Relaxed structures from a DFT study of B on Si's site at the Frank partial of interstitial type in Si (Fd-3m)

They can include metastable forms and reference structures, such as a clean host or a free molecule. Learned potentials proposed many of the starting structures, and made any amorphous part.

The defect in the dipole's cell (BSi623, charge -1), relaxed in r2SCAN:
624
Lattice="20.0514 -20.3168 -0.0005 20.2121 20.3168 -0.0013 0 0 15.3992" pbc="T T T"
Si 25.354 -12.391 0.02
Si 18.639 -9.779 0.017
Si 14.115 -9.173 0.003
Si 20.889 -9.019 0.039
Si 14.133 -6.78 0.042
Si 25.563 6.785 0.041
Si 18.796 9.023 0.039
Si 25.579 9.178 0.002
Si 21.044 9.774 0.017
Si 14.335 12.406 0.02
Si 25.372 -10.047 0.058
Si 27.655 -9.514 0.102
Si 27.655 -7.13 0.119
Si 20.919 -6.666 0.079
Si 29.918 -6.545 0.13
Si 23.199 -5.971 0.1
Si 16.367 -5.904 0.067
Si 23.246 -3.594 0.14
Si 16.381 -3.522 0.118
Si 11.798 -2.816 0.12
Si 18.66 -2.74 0.128
Si 21.036 2.75 0.128
Si 27.904 2.826 0.118
Si 23.315 3.531 0.117
Si 16.449 3.605 0.14
Si 23.327 5.912 0.066
Si 16.492 5.982 0.1
Si 9.774 6.565 0.131
Si 18.772 6.671 0.079
Si 12.038 7.148 0.119
Si 12.035 9.531 0.102
Si 14.32 10.062 0.058
Si 29.941 -4.147 0.175
Si 25.533 -2.881 0.167
Si 18.71 -0.367 0.192
Si 20.986 0.377 0.192
Si 14.162 2.895 0.168
Si 9.753 4.167 0.176
Si 25.528 -0.459 0.278
Si 14.172 0.472 0.28
Si 11.911 -0.297 0.425
Si 27.789 0.314 0.421
Si 33.795 1.221 1.367
Si 31.48 1.357 1.444
Si 8.297 -1.34 1.472
Si 6.009 -1.136 1.597
Si 33.757 -1.049 1.633
Si 19.699 -19.142 1.731
Si 35.842 -1.937 1.723
Si 5.946 1.126 1.655
Si 3.835 1.955 1.737
Si 37.75 1.965 1.678
Si 22.079 18.353 1.728
Si 19.933 19.165 1.743
Si 17.55 -16.01 1.826
Si 13.096 -13.257 1.847
Si 6.384 -4.769 1.839
Si 8.502 -3.637 1.839
Si 31.21 3.64 1.835
Si 33.348 4.727 1.786
Si 19.927 15.228 1.846
Si 22.125 16.011 1.833
Si 24.113 -16.061 1.868
Si 19.743 -15.211 1.852
Si 26.439 -13.25 1.944
Si 19.747 -12.881 1.895
Si 15.261 -12.247 1.881
Si 21.982 -12.147 1.918
Si 15.271 -9.889 1.922
Si 10.81 -9.585 1.89
Si 17.497 -9.027 1.945
Si 10.855 -7.204 1.887
Si 33.334 -4.724 1.895
Si 35.626 -4.235 1.865
Si 6.357 4.74 1.897
Si 28.843 7.205 1.885
Si 22.192 9.032 1.945
Si 28.887 9.584 1.89
Si 24.422 9.888 1.924
Si 17.703 12.158 1.918
Si 24.429 12.246 1.886
Si 19.935 12.894 1.894
Si 26.613 13.221 1.865
Si 13.252 13.268 1.945
Si 28.739 -10.434 2.031
Si 22.008 -9.811 1.96
Si 24.284 -9.18 1.985
Si 31.001 -7.482 2.04
Si 24.31 -6.815 2.021
Si 17.517 -6.664 1.987
Si 26.59 -6.191 2.046
Si 12.976 -6.038 1.97
Si 19.779 -5.885 2.007
Si 12.966 -3.6 2.035
Si 19.814 -3.52 2.049
Si 15.226 -2.739 2.05
Si 24.471 2.749 2.049
Si 19.882 3.53 2.049
Si 26.733 3.606 2.032
Si 19.914 5.894 2.007
Si 26.72 6.044 1.969
Si 13.105 6.211 2.047
Si 22.176 6.67 1.987
Si 15.385 6.831 2.022
Si 8.691 7.502 2.041
Si 15.407 9.195 1.985
Si 17.683 9.822 1.961
Si 10.953 10.453 2.031
Si 26.633 -3.782 2.082
Si 28.911 -3.129 2.132
Si 22.102 -2.787 2.068
Si 22.129 -0.41 2.124
Si 17.569 0.421 2.124
Si 17.593 2.799 2.068
Si 10.789 3.158 2.136
Si 13.067 3.803 2.083
Si 15.302 -0.342 2.177
Si 24.396 0.353 2.176
Si 28.844 -0.685 2.415
Si 10.874 0.718 2.426
Si 8.822 -0.069 3.335
Si 30.903 0.11 3.307
Si 5.029 -1.926 3.543
Si 34.632 1.916 3.456
Si 32.568 -1.553 3.554
Si 2.873 -1.157 3.643
Si 36.796 1.181 3.632
Si 7.147 1.596 3.575
Si 20.727 -18.344 3.662
Si 36.838 -1.133 3.65
Si 2.82 1.157 3.655
Si 34.508 4.205 3.74
Si 18.923 18.362 3.675
Si 20.823 -16.003 3.771
Si 23.041 -15.264 3.795
Si 16.459 -15.242 3.758
Si 16.426 -12.92 3.804
Si 23.074 -12.95 3.84
Si 18.638 -12.106 3.824
Si 11.96 -10.258 3.809
Si 14.115 -9.177 3.85
Si 9.707 -6.547 3.802
Si 5.179 -4.216 3.754
Si 9.726 -4.155 3.787
Si 32.26 -3.841 3.808
Si 7.44 3.881 3.819
Si 29.978 4.155 3.779
Si 29.993 6.544 3.798
Si 32.136 7.688 3.777
Si 27.741 10.244 3.815
Si 21.047 12.117 3.822
Si 27.783 12.609 3.794
Si 23.261 12.922 3.806
Si 16.614 12.965 3.84
Si 23.222 15.244 3.763
Si 16.642 15.279 3.793
Si 18.857 16.019 3.773
Si 25.354 -12.39 3.869
Si 25.373 -10.045 3.908
Si 18.647 -9.765 3.867
Si 20.895 -9.012 3.888
Si 14.133 -6.783 3.89
Si 20.923 -6.66 3.928
Si 23.202 -5.969 3.949
Si 16.367 -5.905 3.916
Si 23.328 5.912 3.916
Si 16.492 5.982 3.95
Si 18.772 6.671 3.929
Si 25.563 6.785 3.891
Si 18.796 9.023 3.889
Si 25.579 9.178 3.852
Si 21.044 9.775 3.866
Si 14.32 10.062 3.909
Si 14.335 12.406 3.87
Si 27.658 -9.51 3.952
Si 27.659 -7.126 3.968
Si 29.924 -6.538 3.979
Si 29.948 -4.137 4.022
Si 23.248 -3.592 3.989
Si 16.381 -3.523 3.967
Si 25.535 -2.881 4.016
Si 11.797 -2.817 3.97
Si 18.66 -2.74 3.978
Si 18.711 -0.367 4.042
Si 20.987 0.377 4.042
Si 21.036 2.75 3.978
Si 27.902 2.825 3.968
Si 14.162 2.895 4.018
Si 23.315 3.531 3.967
Si 16.449 3.605 3.99
Si 9.753 4.167 4.026
Si 9.773 6.565 3.981
Si 12.038 7.148 3.969
Si 12.035 9.531 3.952
Si 25.532 -0.459 4.127
Si 14.171 0.472 4.13
Si 11.91 -0.297 4.276
Si 27.794 0.311 4.269
Si 8.295 -1.341 5.322
Si 31.402 1.353 5.315
Si 6.007 -1.136 5.446
Si 33.692 1.16 5.41
Si 33.744 -1.102 5.503
Si 5.94 1.126 5.501
Si 19.735 -19.144 5.596
Si 35.851 -1.937 5.582
Si 3.827 1.955 5.581
Si 37.799 1.978 5.573
Si 22.083 18.352 5.579
Si 19.936 19.162 5.596
Si 24.112 -16.062 5.717
Si 17.555 -15.997 5.681
Si 19.75 -15.206 5.702
Si 13.083 -13.223 5.712
Si 19.751 -12.875 5.745
Si 15.263 -12.24 5.734
Si 10.814 -9.592 5.735
Si 10.857 -7.209 5.734
Si 6.383 -4.769 5.689
Si 33.332 -4.715 5.74
Si 35.628 -4.236 5.716
Si 8.502 -3.637 5.689
Si 31.195 3.647 5.687
Si 6.356 4.74 5.747
Si 33.316 4.769 5.68
Si 28.845 7.204 5.733
Si 28.888 9.583 5.738
Si 24.429 12.246 5.735
Si 19.937 12.888 5.746
Si 26.613 13.221 5.715
Si 19.933 15.219 5.701
Si 22.128 16.01 5.683
Si 26.439 -13.25 5.794
Si 21.985 -12.145 5.768
Si 15.272 -9.883 5.773
Si 22.01 -9.809 5.81
Si 24.285 -9.179 5.835
Si 17.5 -9.023 5.795
Si 17.518 -6.661 5.837
Si 12.977 -6.04 5.819
Si 26.721 6.044 5.819
Si 22.177 6.67 5.837
Si 22.193 9.033 5.795
Si 15.407 9.196 5.836
Si 17.683 9.823 5.811
Si 24.422 9.888 5.774
Si 17.703 12.159 5.768
Si 13.252 13.274 5.792
Si 28.739 -10.433 5.88
Si 31.001 -7.48 5.889
Si 24.31 -6.815 5.871
Si 26.59 -6.192 5.897
Si 19.781 -5.883 5.857
Si 26.631 -3.784 5.932
Si 12.966 -3.601 5.884
Si 19.815 -3.519 5.899
Si 22.104 -2.786 5.917
Si 15.226 -2.74 5.899
Si 17.594 2.798 5.917
Si 24.472 2.75 5.899
Si 19.882 3.53 5.899
Si 26.733 3.607 5.883
Si 13.067 3.802 5.933
Si 19.914 5.894 5.857
Si 13.104 6.211 5.897
Si 15.385 6.831 5.872
Si 8.691 7.502 5.891
Si 10.953 10.455 5.88
Si 28.91 -3.136 5.984
Si 22.132 -0.409 5.973
Si 15.302 -0.343 6.027
Si 17.569 0.421 5.974
Si 24.401 0.354 6.025
Si 10.788 3.158 5.986
Si 28.827 -0.698 6.274
Si 10.871 0.718 6.276
Si 8.816 -0.067 7.184
Si 30.878 0.09 7.183
Si 5.031 -1.926 7.394
Si 32.548 -1.573 7.425
Si 7.138 1.596 7.424
Si 34.645 1.933 7.398
Si 20.749 -18.343 7.528
Si 2.876 -1.158 7.496
Si 36.844 -1.14 7.511
Si 2.835 1.156 7.512
Si 36.802 1.173 7.492
Si 18.929 18.359 7.527
Si 20.825 -16.001 7.623
Si 23.042 -15.263 7.646
Si 16.466 -15.233 7.615
Si 5.18 -4.216 7.605
Si 9.727 -4.159 7.636
Si 29.973 4.161 7.636
Si 34.511 4.223 7.602
Si 32.127 7.706 7.644
Si 27.784 12.608 7.644
Si 23.223 15.243 7.614
Si 16.643 15.279 7.645
Si 18.859 16.016 7.623
Si 16.428 -12.912 7.657
Si 23.076 -12.949 7.69
Si 25.355 -12.389 7.72
Si 18.641 -12.102 7.675
Si 11.957 -10.246 7.666
Si 18.648 -9.762 7.717
Si 14.116 -9.173 7.702
Si 20.896 -9.01 7.738
Si 14.133 -6.78 7.741
Si 9.71 -6.552 7.652
Si 32.255 -3.859 7.668
Si 7.439 3.881 7.669
Si 29.99 6.55 7.651
Si 25.565 6.785 7.741
Si 18.796 9.022 7.738
Si 25.58 9.178 7.702
Si 21.045 9.773 7.717
Si 27.743 10.242 7.666
Si 21.048 12.114 7.675
Si 14.333 12.412 7.72
Si 23.261 12.921 7.657
Si 16.614 12.965 7.69
Si 25.373 -10.045 7.758
Si 27.657 -9.512 7.802
Si 27.657 -7.128 7.818
Si 20.924 -6.659 7.778
Si 29.92 -6.542 7.83
Si 23.203 -5.967 7.799
Si 16.367 -5.903 7.766
Si 23.249 -3.591 7.84
Si 16.382 -3.522 7.817
Si 11.797 -2.818 7.819
Si 18.66 -2.74 7.828
Si 21.037 2.751 7.827
Si 27.901 2.826 7.819
Si 23.316 3.532 7.817
Si 16.449 3.605 7.839
Si 23.328 5.913 7.766
Si 16.492 5.982 7.799
Si 9.773 6.565 7.831
Si 18.772 6.671 7.778
Si 12.037 7.149 7.819
Si 12.035 9.532 7.802
Si 14.319 10.066 7.758
Si 29.943 -4.144 7.876
Si 25.537 -2.878 7.868
Si 18.711 -0.367 7.891
Si 20.988 0.378 7.891
Si 14.162 2.895 7.867
Si 9.752 4.166 7.876
Si 25.532 -0.457 7.981
Si 14.171 0.472 7.979
Si 11.911 -0.297 8.125
Si 27.795 0.312 8.129
Si 8.295 -1.34 9.171
Si 31.404 1.352 9.176
Si 6.007 -1.136 9.298
Si 33.69 1.158 9.339
Si 35.851 -1.937 9.442
Si 33.743 -1.104 9.359
Si 5.939 1.125 9.358
Si 3.827 1.955 9.444
Si 37.8 1.979 9.431
Si 22.083 18.352 9.432
Si 19.735 -19.144 9.45
Si 17.555 -15.997 9.537
Si 6.383 -4.769 9.539
Si 8.502 -3.638 9.537
Si 31.194 3.646 9.538
Si 33.315 4.77 9.542
Si 22.128 16.01 9.534
Si 19.936 19.162 9.45
Si 24.111 -16.062 9.569
Si 19.75 -15.206 9.554
Si 13.083 -13.222 9.569
Si 26.439 -13.25 9.644
Si 19.751 -12.874 9.597
Si 15.263 -12.239 9.588
Si 21.985 -12.144 9.619
Si 15.272 -9.882 9.625
Si 10.814 -9.591 9.595
Si 17.5 -9.023 9.646
Si 10.857 -7.209 9.589
Si 33.332 -4.714 9.602
Si 35.628 -4.237 9.568
Si 6.356 4.74 9.597
Si 28.846 7.203 9.59
Si 22.193 9.033 9.646
Si 28.888 9.582 9.591
Si 24.422 9.888 9.623
Si 17.703 12.158 9.618
Si 24.429 12.246 9.586
Si 19.937 12.888 9.596
Si 26.613 13.221 9.564
Si 13.251 13.275 9.646
Si 19.933 15.219 9.553
Si 28.739 -10.433 9.73
Si 22.01 -9.808 9.66
Si 24.285 -9.178 9.685
Si 31.001 -7.481 9.74
Si 24.311 -6.813 9.721
Si 17.518 -6.66 9.687
Si 26.592 -6.19 9.747
Si 12.977 -6.04 9.67
Si 19.78 -5.883 9.707
Si 12.966 -3.601 9.735
Si 19.814 -3.519 9.749
Si 15.226 -2.74 9.749
Si 24.471 2.75 9.749
Si 19.882 3.53 9.748
Si 26.733 3.607 9.736
Si 19.914 5.894 9.706
Si 26.721 6.044 9.67
Si 13.104 6.211 9.747
Si 22.177 6.67 9.687
Si 15.385 6.831 9.72
Si 8.691 7.502 9.741
Si 15.407 9.196 9.684
Si 17.683 9.823 9.66
Si 10.954 10.454 9.731
Si 26.635 -3.78 9.783
Si 28.915 -3.13 9.838
Si 22.103 -2.786 9.767
Si 22.129 -0.409 9.824
Si 17.57 0.421 9.823
Si 17.594 2.798 9.767
Si 10.788 3.157 9.835
Si 13.067 3.803 9.782
Si 15.302 -0.343 9.876
Si 24.396 0.354 9.876
Si 28.847 -0.688 10.138
Si 10.874 0.717 10.125
Si 8.821 -0.069 11.033
Si 30.902 0.111 11.063
Si 5.029 -1.926 11.245
Si 32.57 -1.549 11.301
Si 2.873 -1.157 11.349
Si 7.147 1.596 11.274
Si 34.628 1.912 11.344
Si 20.726 -18.345 11.395
Si 36.837 -1.133 11.372
Si 2.819 1.157 11.37
Si 36.798 1.182 11.351
Si 18.922 18.362 11.38
Si 20.823 -16.003 11.476
Si 23.04 -15.264 11.496
Si 16.459 -15.24 11.472
Si 16.427 -12.918 11.509
Si 23.074 -12.95 11.541
Si 18.638 -12.105 11.526
Si 11.96 -10.256 11.522
Si 9.707 -6.547 11.502
Si 5.179 -4.216 11.455
Si 9.726 -4.155 11.486
Si 32.263 -3.839 11.529
Si 7.44 3.881 11.518
Si 29.978 4.152 11.494
Si 34.505 4.212 11.463
Si 29.994 6.542 11.505
Si 32.135 7.691 11.509
Si 27.741 10.244 11.516
Si 21.047 12.117 11.527
Si 27.784 12.609 11.494
Si 23.261 12.922 11.507
Si 16.614 12.965 11.54
Si 23.222 15.244 11.466
Si 16.642 15.278 11.497
Si 18.858 16.019 11.473
Si 25.354 -12.39 11.57
Si 25.373 -10.045 11.608
Si 18.647 -9.764 11.568
Si 14.116 -9.176 11.555
Si 20.895 -9.011 11.588
Si 14.133 -6.782 11.592
Si 20.923 -6.66 11.628
Si 23.202 -5.968 11.649
Si 16.367 -5.904 11.617
Si 23.328 5.912 11.616
Si 16.492 5.982 11.649
Si 18.772 6.671 11.628
Si 25.563 6.785 11.591
Si 18.796 9.023 11.588
Si 25.579 9.178 11.552
Si 21.044 9.775 11.568
Si 14.32 10.063 11.607
Si 14.335 12.407 11.57
Si 27.657 -9.511 11.652
Si 27.659 -7.126 11.668
Si 29.924 -6.539 11.68
Si 29.951 -4.139 11.727
Si 23.248 -3.592 11.689
Si 16.381 -3.523 11.667
Si 25.535 -2.879 11.717
Si 11.797 -2.817 11.669
Si 18.66 -2.74 11.678
Si 18.71 -0.367 11.741
Si 20.986 0.378 11.741
Si 21.036 2.75 11.677
Si 27.902 2.825 11.671
Si 14.162 2.895 11.717
Si 23.315 3.531 11.667
Si 16.449 3.605 11.689
Si 9.753 4.166 11.725
Si 9.774 6.565 11.681
Si 12.038 7.148 11.668
Si 12.036 9.531 11.652
Si 25.527 -0.457 11.829
Si 14.172 0.472 11.829
Si 11.912 -0.297 11.975
Si 27.788 0.313 11.976
Si 8.297 -1.34 13.021
Si 6.01 -1.136 13.146
Si 31.507 1.359 13.059
Si 33.758 -1.051 13.232
Si 5.946 1.126 13.204
Si 19.699 -19.144 13.318
Si 35.844 -1.939 13.303
Si 3.835 1.956 13.288
Si 37.751 1.965 13.324
Si 22.079 18.353 13.283
Si 19.932 19.164 13.303
Si 24.113 -16.061 13.418
Si 17.551 -16.008 13.392
Si 19.743 -15.21 13.403
Si 13.095 -13.245 13.434
Si 19.748 -12.88 13.448
Si 15.263 -12.244 13.44
Si 10.811 -9.585 13.441
Si 10.855 -7.205 13.436
Si 6.383 -4.769 13.389
Si 33.335 -4.722 13.449
Si 35.627 -4.237 13.419
Si 8.502 -3.637 13.388
Si 33.815 1.219 13.398
Si 31.208 3.643 13.393
Si 6.357 4.74 13.446
Si 33.338 4.744 13.425
Si 28.844 7.204 13.437
Si 28.887 9.583 13.439
Si 24.429 12.246 13.436
Si 19.935 12.894 13.449
Si 26.613 13.221 13.414
Si 19.927 15.228 13.408
Si 22.125 16.011 13.385
Si 26.439 -13.25 13.493
Si 21.982 -12.147 13.469
Si 15.272 -9.887 13.476
Si 22.008 -9.812 13.51
Si 24.283 -9.18 13.535
Si 17.498 -9.026 13.496
Si 17.518 -6.663 13.538
Si 12.976 -6.039 13.52
Si 26.72 6.044 13.519
Si 22.176 6.67 13.537
Si 22.192 9.033 13.495
Si 15.407 9.195 13.535
Si 17.683 9.823 13.51
Si 24.422 9.888 13.473
Si 17.703 12.158 13.468
Si 13.252 13.269 13.494
Si 28.739 -10.434 13.58
Si 31.001 -7.483 13.59
Si 24.309 -6.816 13.571
Si 26.589 -6.194 13.597
Si 19.78 -5.885 13.557
Si 26.63 -3.786 13.632
Si 12.966 -3.6 13.584
Si 19.814 -3.52 13.599
Si 22.102 -2.787 13.617
Si 15.226 -2.739 13.599
Si 24.471 2.75 13.599
Si 17.593 2.799 13.617
Si 19.882 3.53 13.598
Si 26.733 3.607 13.585
Si 13.067 3.803 13.632
Si 19.914 5.894 13.556
Si 13.105 6.211 13.597
Si 15.385 6.831 13.571
Si 8.691 7.502 13.59
Si 10.953 10.453 13.58
Si 28.907 -3.135 13.685
Si 22.128 -0.41 13.674
Si 15.302 -0.342 13.726
Si 17.569 0.421 13.674
Si 24.395 0.353 13.726
Si 10.789 3.158 13.685
Si 28.828 -0.696 13.97
Si 10.874 0.718 13.975
Si 8.822 -0.069 14.884
Si 30.874 0.088 14.882
Si 5.032 -1.927 15.093
Si 32.544 -1.584 15.126
Si 7.147 1.596 15.124
B 34.657 1.931 15.108
Si 20.747 -18.346 15.228
Si 2.878 -1.157 15.196
Si 36.813 -1.064 15.211
Si 2.834 1.155 15.212
Si 36.546 1.261 15.186
Si 18.891 18.393 15.227
Si 20.824 -16.003 15.323
Si 16.41 -15.288 15.314
Si 23.041 -15.264 15.345
Si 5.179 -4.216 15.304
Si 9.726 -4.155 15.336
Si 34.527 3.944 15.278
Si 29.98 4.155 15.337
Si 32.127 7.707 15.346
Si 27.784 12.609 15.344
Si 23.222 15.244 15.314
Si 16.64 15.276 15.346
Si 18.844 16.042 15.322
Si 16.41 -12.957 15.356
Si 23.075 -12.95 15.39
Si 18.622 -12.125 15.375
Si 11.957 -10.246 15.367
Si 9.707 -6.547 15.351
Si 32.253 -3.864 15.369
Si 7.441 3.881 15.368
Si 29.992 6.546 15.352
Si 27.741 10.244 15.365
Si 21.047 12.115 15.375
Si 23.261 12.922 15.356
Si 16.614 12.963 15.39
